Relaxed point defects in SiO2 (C2/m)

Each is one defect in a periodic cell, named by the atoms that it adds and removes. Nearby atoms may have rearranged, and its site needn't be the most stable one. Unless it was free, the lattice is the bulk crystal's, which may come from another functional.

One interstitial Al atom (AlO48Si24, net moment 1 μB), relaxed in r2SCAN with the lattice free:
73
Lattice="-10.3961 -0.0009 -0.0181 2.8511 -7.4877 8.5696 16.0991 0.0123 17.1669" pbc="T T T"
O -1.392 -1.952 2.798
Si 0.165 -1.535 2.9
Si -2.937 -1.543 3.056
O 0.685 -1.753 4.413
O -3.311 -1.783 4.61
Si 0.317 -1.55 5.969
Si -2.799 -1.551 6.126
O -1.228 -1.938 6.224
O -3.665 -5.047 6.447
O 0.576 -0.013 6.396
O -3.01 -0.011 6.553
O 1.79 -5.061 6.673
O 1.267 -2.477 6.864
O -3.612 -2.496 7.138
Si -3.642 -4.016 7.69
Si 1.55 -3.834 7.684
O -2.335 -4.323 8.573
O -4.966 -4.222 8.575
O 0.295 -4.212 8.608
O 2.863 -3.579 8.569
Al 2.854 -0.003 8.578
Si -1.042 -3.997 9.469
Si 4.158 -3.818 9.483
O -1.086 -2.468 9.996
O 4.431 -2.441 10.275
O 3.898 -5.016 10.522
O -1.032 -5.004 10.732
O 6.925 -1.912 10.924
O 3.194 -7.475 11.047
Si 8.496 -1.532 11.036
O -0.305 -7.476 11.248
Si 5.38 -1.527 11.184
O 1.461 -5.516 11.392
Si 3.018 -5.934 11.49
Si -0.085 -5.926 11.643
O 9.001 -1.788 12.551
O 5.015 -1.75 12.738
O 3.54 -5.736 13.005
O -0.461 -5.705 13.199
Si 8.629 -1.561 14.107
Si 5.528 -1.553 14.255
O 7.085 -1.974 14.364
O 8.847 -0.009 14.495
Si 3.169 -5.959 14.558
Si 0.053 -5.954 14.712
O 5.352 -0.011 14.697
O 1.624 -5.571 14.812
O 9.581 -2.478 15.018
O 4.64 -2.47 15.218
O 4.117 -5.047 15.47
O 9.64 -5.016 15.753
Si 4.404 -3.671 16.259
Si 9.609 -3.486 16.279
O 5.721 -3.909 17.142
O 8.288 -3.268 17.164
O 13.549 -3.272 17.198
O 10.918 -3.162 17.152
Si 7.012 -3.651 18.058
Si 12.208 -3.472 18.058
O 12.165 -4.992 18.611
O 7.279 -5.009 18.881
O 6.746 -2.427 19.065
O 11.564 -7.475 19.201
O 7.97 -7.473 19.346
O 12.214 -2.441 19.302
O 9.777 -5.55 19.512
Si 11.347 -5.934 19.622
Si 8.232 -5.937 19.772
O 11.849 -5.696 21.14
O 7.871 -5.734 21.33
Si 11.48 -5.941 22.695
Si 8.381 -5.952 22.845
O 9.937 -5.531 22.961
